Relaxed surfaces of Cd3ZnTe4 (I-42m)

Miller indices refer to the conventional cell with roughly a = 6.5 Å, c = 13.0 Å. A slab's termination, or an adsorbate's site, needn't be the most stable one. Unless it was free, the lattice is the bulk crystal's, which may come from another functional.

A (110) slab (9 Cd, 12 Te and 3 Zn atoms), relaxed in r2SCAN+D3(BJ) with the first 8 atoms held:
24
Lattice="7.837 0 0 -2.5977 7.3939 0 0 0 25.8191" pbc="T T F"
Cd 0 0 11.721
Te 2.623 1.054 11.721
Zn 2.62 3.697 11.721
Te 5.114 4.569 11.721
Te 1.371 4.582 13.875
Cd 3.918 0 13.986
Cd -1.299 3.697 13.986
Te 6.588 0.885 14.098
Te 2.577 0.802 6.951
Te 5.336 4.697 6.951
Cd 2.981 3.441 7.736
Zn -2.246 7.144 7.756
Cd 3.84 0.045 9.345
Cd 6.469 3.756 9.345
Te 6.544 0.916 9.377
Te 1.316 4.621 9.623
Te 2.466 0.904 16.227
Te 5.204 4.768 16.227
Zn 7.783 0.038 16.337
Cd 2.552 3.745 16.339
Cd -0.922 3.458 17.957
Cd 1.671 7.117 17.957
Te 6.731 0.783 18.615
Te 1.472 4.51 18.821

A (110) slab (9 Cd, 12 Te and 3 Zn atoms), relaxed in r2SCAN+D3(BJ):
24
Lattice="7.837 0 0 -2.5977 7.3939 0 0 0 27.973" pbc="T T F"
Te 1.663 4.367 6.931
Cd -0.675 4.64 8.022
Te 2.68 0.817 9.163
Zn 2.284 3.422 9.223
Te 4.924 4.626 9.505
Cd -2.33 7.319 10.065
Te 1.367 4.45 11.552
Cd 1.127 7.286 11.583
Cd 6.48 3.789 11.734
Te 6.357 0.963 11.902
Zn 7.684 0.035 13.986
Te 2.409 0.72 13.986
Cd 2.535 3.546 13.986
Te 5.108 4.775 13.986
Te 6.357 0.963 16.071
Cd 6.48 3.789 16.239
Te 1.367 4.45 16.421
Cd 1.127 7.286 16.39
Cd -2.33 7.319 17.908
Te 4.924 4.626 18.468
Zn 2.284 3.422 18.75
Te 2.68 0.817 18.81
Cd -0.675 4.64 19.951
Te 1.663 4.367 21.042

A (110) slab (15 Cd, 20 Te and 5 Zn atoms), relaxed in r2SCAN+D3(BJ) with the first 16 atoms held:
40
Lattice="7.837 0 0 -2.5977 7.3939 0 0 0 34.8811" pbc="T T F"
Te 1.371 4.582 13.875
Cd 3.918 0 13.986
Cd -1.299 3.697 13.986
Te 6.588 0.885 14.098
Zn 0 0 16.252
Te 2.494 0.872 16.252
Cd 2.62 3.697 16.252
Te 5.243 4.751 16.252
Te 6.588 0.885 18.406
Cd 3.918 0 18.517
Cd -1.299 3.697 18.517
Te 1.371 4.582 18.629
Cd 0 0 20.783
Te 2.623 1.054 20.783
Zn 2.62 3.697 20.783
Te 5.114 4.569 20.783
Te 2.593 0.793 6.939
Te 5.351 4.685 6.939
Cd 3.005 3.424 7.745
Zn -2.22 7.126 7.757
Cd 3.879 0.017 9.31
Cd 6.509 3.729 9.31
Te 6.576 0.893 9.385
Te 1.343 4.601 9.632
Te 2.653 1.035 11.679
Te 5.142 4.548 11.679
Zn 2.637 3.684 11.752
Cd -2.579 7.38 11.75
Cd -1.288 3.681 23.022
Te 1.389 4.569 22.966
Cd 1.34 7.389 23.022
Te 6.615 0.866 23.19
Te 2.497 0.884 25.284
Te 5.233 4.745 25.284
Zn 7.821 0.011 25.421
Cd 2.587 3.72 25.422
Cd -0.89 3.434 27.004
Cd 1.704 7.095 27.004
Te 6.755 0.767 27.685
Te 1.491 4.497 27.889
